Relaxed structures: Pm-3m TbZn(100) on I4/mmm Mn3Ga(001)

5 cells of TbZn(100) on 4 of Mn3Ga(001), with [02-1] along [100]; the film is strained by −4.1% and −4.1% in the plane and +4.4% along its normal. The learned potential PET-MAD placed the film on the substrate, for up to three pairs of terminations. DFT then relaxed up to 6 Å on each side of the interface, with the rest of the substrate held and the rest of the film rigid, and the same atoms of each slab alone.

The interface (16 Ga, 48 Mn, 20 Tb and 20 Zn atoms), relaxed in r2SCAN+rVV10:
104
Lattice="7.605 0 0 0 7.605 0 0 0 40.96" pbc="T T F"
Mn 0 0 6.758
Mn 3.802 0 6.758
Ga 1.901 1.901 6.758
Ga 5.704 1.901 6.758
Mn 0 3.802 6.758
Mn 3.802 3.802 6.758
Ga 1.901 5.704 6.758
Ga 5.704 5.704 6.758
Mn 1.901 0 8.578
Mn 5.704 0 8.578
Mn 0 1.901 8.578
Mn 3.802 1.901 8.578
Mn 1.901 3.802 8.578
Mn 5.704 3.802 8.578
Mn 0 5.704 8.578
Mn 3.802 5.704 8.578
Ga 0 0 10.397
Ga 3.802 0 10.397
Mn 1.901 1.901 10.397
Mn 5.704 1.901 10.397
Ga 0 3.802 10.397
Ga 3.802 3.802 10.397
Mn 1.901 5.704 10.397
Mn 5.704 5.704 10.397
Mn 1.901 0 12.217
Mn 5.704 0 12.217
Mn 0 1.901 12.217
Mn 3.802 1.901 12.217
Mn 1.901 3.802 12.217
Mn 5.704 3.802 12.217
Mn 0 5.704 12.217
Mn 3.802 5.704 12.217
Mn 0 0 14.037
Mn 3.802 0 14.037
Ga 1.901 1.901 14.037
Ga 5.704 1.901 14.037
Mn 0 3.802 14.037
Mn 3.802 3.802 14.037
Ga 1.901 5.704 14.037
Ga 5.704 5.704 14.037
Mn 5.702 0.007 15.832
Mn 3.807 1.906 15.825
Mn 7.603 1.909 15.827
Mn 1.898 3.807 15.823
Mn 5.705 3.8 15.823
Mn 0 5.702 15.827
Mn 3.797 5.702 15.823
Mn 1.899 7.603 15.824
Ga 0.001 0.018 17.582
Ga 3.792 0.003 17.575
Mn 1.901 1.921 17.643
Mn 5.711 1.923 17.649
Ga 3.801 3.792 17.599
Ga 7.603 3.803 17.608
Mn 1.888 5.697 17.628
Mn 5.697 5.689 17.625
Mn 3.835 1.899 19.448
Mn 3.778 5.668 19.385
Mn 7.588 5.726 19.417
Mn 1.883 0.023 19.483
Mn 5.689 0.063 19.456
Mn 0.023 1.945 19.503
Mn 1.899 3.822 19.633
Mn 5.692 3.749 19.655
Zn 5.756 5.794 21.134
Zn 7.529 0.217 21.324
Zn 1.573 5.837 21.35
Zn 3.696 7.284 21.279
Zn 2.29 1.921 21.378
Tb 0.094 3.5 22.308
Tb 3.648 4.465 22.666
Tb 5.152 1.508 22.774
Tb 1.893 0.153 23.544
Tb 6.606 6.209 23.713
Zn 1.477 5.081 24.802
Zn 2.745 2.626 24.89
Zn 5.797 3.65 24.854
Zn 7.155 1.24 24.951
Zn 4.218 7.01 25.085
Tb 1.976 0.156 26.885
Tb 5.018 1.677 26.885
Tb 0.455 3.198 26.885
Tb 3.497 4.719 26.885
Tb 6.539 6.24 26.885
Zn 7.3 0.917 28.736
Zn 2.737 2.438 28.736
Zn 5.779 3.959 28.736
Zn 1.216 5.48 28.736
Zn 4.258 7.001 28.736
Tb 1.976 0.154 30.569
Tb 5.018 1.675 30.569
Tb 0.455 3.196 30.569
Tb 3.497 4.717 30.569
Tb 6.538 6.238 30.569
Zn 7.299 0.915 32.473
Zn 2.736 2.436 32.473
Zn 5.778 3.957 32.473
Zn 1.215 5.478 32.473
Zn 4.257 6.999 32.473
Tb 1.975 0.149 34.217
Tb 5.017 1.67 34.217
Tb 0.454 3.191 34.217
Tb 3.496 4.712 34.217
Tb 6.538 6.233 34.217

The strained slab of Pm-3m TbZn(100) alone (20 Tb and 20 Zn atoms), relaxed in r2SCAN+rVV10:
40
Lattice="7.605 0 0 0 7.605 0 0 0 25.92" pbc="T T F"
Zn 7.269 0.953 6.476
Zn 2.706 2.474 6.476
Zn 5.748 3.995 6.476
Zn 1.185 5.516 6.476
Zn 4.227 7.037 6.476
Tb 1.946 0.192 8.268
Tb 4.988 1.713 8.268
Tb 0.425 3.234 8.268
Tb 3.467 4.755 8.268
Tb 6.509 6.276 8.268
Zn 7.269 0.953 10.154
Zn 2.707 2.474 10.154
Zn 5.748 3.995 10.154
Zn 1.185 5.516 10.154
Zn 4.228 7.037 10.154
Tb 1.946 0.193 12.027
Tb 4.988 1.714 12.027
Tb 0.425 3.235 12.027
Tb 3.467 4.756 12.027
Tb 6.509 6.277 12.027
Zn 7.269 0.953 13.878
Zn 2.706 2.474 13.878
Zn 5.748 3.995 13.878
Zn 1.185 5.516 13.878
Zn 4.227 7.037 13.878
Tb 1.945 0.191 15.711
Tb 4.987 1.712 15.711
Tb 0.424 3.233 15.711
Tb 3.466 4.754 15.711
Tb 6.508 6.275 15.711
Zn 7.269 0.951 17.616
Zn 2.706 2.472 17.616
Zn 5.748 3.993 17.616
Zn 1.185 5.514 17.616
Zn 4.227 7.035 17.616
Tb 1.944 0.185 19.359
Tb 4.986 1.706 19.359
Tb 0.423 3.228 19.359
Tb 3.465 4.748 19.359
Tb 6.507 6.269 19.359

The strained slab of Pm-3m TbZn(100) alone (20 Tb and 20 Zn atoms), relaxed in r2SCAN+rVV10:
40
Lattice="7.605 0 0 0 7.605 0 0 0 25.92" pbc="T T F"
Tb 7.602 0.005 6.662
Tb 3.039 1.526 6.662
Tb 6.081 3.047 6.662
Tb 1.518 4.568 6.662
Tb 4.56 6.089 6.662
Zn 5.32 0.766 8.396
Zn 0.757 2.287 8.396
Zn 3.799 3.808 8.396
Zn 6.841 5.329 8.396
Zn 2.278 6.85 8.396
Tb 7.602 0.005 10.201
Tb 3.039 1.526 10.201
Tb 6.081 3.047 10.201
Tb 1.518 4.568 10.201
Tb 4.56 6.089 10.201
Zn 5.321 0.766 12.042
Zn 0.757 2.287 12.042
Zn 3.8 3.808 12.042
Zn 6.841 5.329 12.042
Zn 2.279 6.85 12.042
Tb 7.602 0.005 13.893
Tb 3.039 1.526 13.893
Tb 6.081 3.047 13.893
Tb 1.518 4.568 13.893
Tb 4.56 6.089 13.893
Zn 5.323 0.767 15.755
Zn 0.76 2.288 15.755
Zn 3.802 3.809 15.755
Zn 6.844 5.33 15.755
Zn 2.281 6.851 15.755
Tb 7.601 0.001 17.608
Tb 3.038 1.522 17.608
Tb 6.08 3.043 17.608
Tb 1.517 4.564 17.608
Tb 4.559 6.085 17.608
Zn 5.321 0.763 19.36
Zn 0.758 2.284 19.36
Zn 3.8 3.805 19.36
Zn 6.842 5.326 19.36
Zn 2.279 6.847 19.36

The interface (16 Ga, 48 Mn, 20 Tb and 20 Zn atoms), relaxed in r2SCAN+rVV10:
104
Lattice="7.605 0 0 0 7.605 0 0 0 40.96" pbc="T T F"
Mn 1.901 0 6.755
Mn 5.704 0 6.755
Mn 0 1.901 6.755
Mn 3.802 1.901 6.755
Mn 1.901 3.802 6.755
Mn 5.704 3.802 6.755
Mn 0 5.704 6.755
Mn 3.802 5.704 6.755
Ga 0 0 8.575
Ga 3.802 0 8.575
Mn 1.901 1.901 8.575
Mn 5.704 1.901 8.575
Ga 0 3.802 8.575
Ga 3.802 3.802 8.575
Mn 1.901 5.704 8.575
Mn 5.704 5.704 8.575
Mn 1.901 0 10.394
Mn 5.704 0 10.394
Mn 0 1.901 10.394
Mn 3.802 1.901 10.394
Mn 1.901 3.802 10.394
Mn 5.704 3.802 10.394
Mn 0 5.704 10.394
Mn 3.802 5.704 10.394
Mn 0 0 12.214
Mn 3.802 0 12.214
Ga 1.901 1.901 12.214
Ga 5.704 1.901 12.214
Mn 0 3.802 12.214
Mn 3.802 3.802 12.214
Ga 1.901 5.704 12.214
Ga 5.704 5.704 12.214
Mn 1.901 0 14.034
Mn 5.704 0 14.034
Mn 0 1.901 14.034
Mn 3.802 1.901 14.034
Mn 1.901 3.802 14.034
Mn 5.704 3.802 14.034
Mn 0 5.704 14.034
Mn 3.802 5.704 14.034
Mn 1.909 1.899 15.85
Mn 5.702 1.902 15.847
Ga 0.004 3.802 15.841
Mn 5.703 5.7 15.84
Ga 0.002 7.603 15.847
Ga 3.806 0.001 15.866
Ga 3.808 3.803 15.857
Mn 1.911 5.705 15.857
Mn 7.602 1.916 17.638
Mn 1.902 3.8 17.649
Mn 5.723 7.595 17.649
Mn 3.81 1.918 17.669
Mn 5.73 3.798 17.67
Mn 3.837 5.691 17.678
Mn 7.593 5.686 17.652
Mn 1.888 7.604 17.674
Ga 1.83 1.912 19.399
Ga 5.728 1.87 19.418
Ga 1.869 5.708 19.363
Mn 3.905 0.02 19.475
Mn 3.831 3.82 19.524
Ga 5.799 5.684 19.487
Mn 7.51 0.023 19.592
Mn 0.047 3.794 19.64
Zn 1.905 7.523 21.105
Zn 3.405 2.02 21.359
Zn 5.785 3.335 21.41
Zn 2.051 4.312 21.434
Zn 4.17 5.807 21.393
Tb 7.243 5.61 22.422
Tb 5.38 0.665 22.798
Tb 0.77 2.127 22.757
Tb 3.985 3.853 23.563
Tb 2.494 6.805 23.699
Zn 6.474 3.079 24.941
Zn 1.344 4.362 24.865
Zn 7.533 7.55 24.898
Zn 5.105 6.192 24.965
Zn 3.254 1.544 25.112
Tb 5.532 0.753 26.902
Tb 0.969 2.274 26.902
Tb 4.011 3.795 26.902
Tb 7.053 5.316 26.902
Tb 2.49 6.837 26.902
Zn 3.25 1.514 28.753
Zn 6.292 3.034 28.753
Zn 1.729 4.556 28.753
Zn 4.771 6.077 28.753
Zn 0.208 7.598 28.753
Tb 5.531 0.751 30.586
Tb 0.968 2.272 30.586
Tb 4.01 3.793 30.586
Tb 7.052 5.314 30.586
Tb 2.489 6.835 30.586
Zn 3.249 1.512 32.491
Zn 6.291 3.033 32.491
Zn 1.728 4.553 32.491
Zn 4.77 6.074 32.491
Zn 0.207 7.596 32.491
Tb 5.53 0.746 34.234
Tb 0.967 2.267 34.234
Tb 4.009 3.788 34.234
Tb 7.051 5.309 34.234
Tb 2.488 6.83 34.234
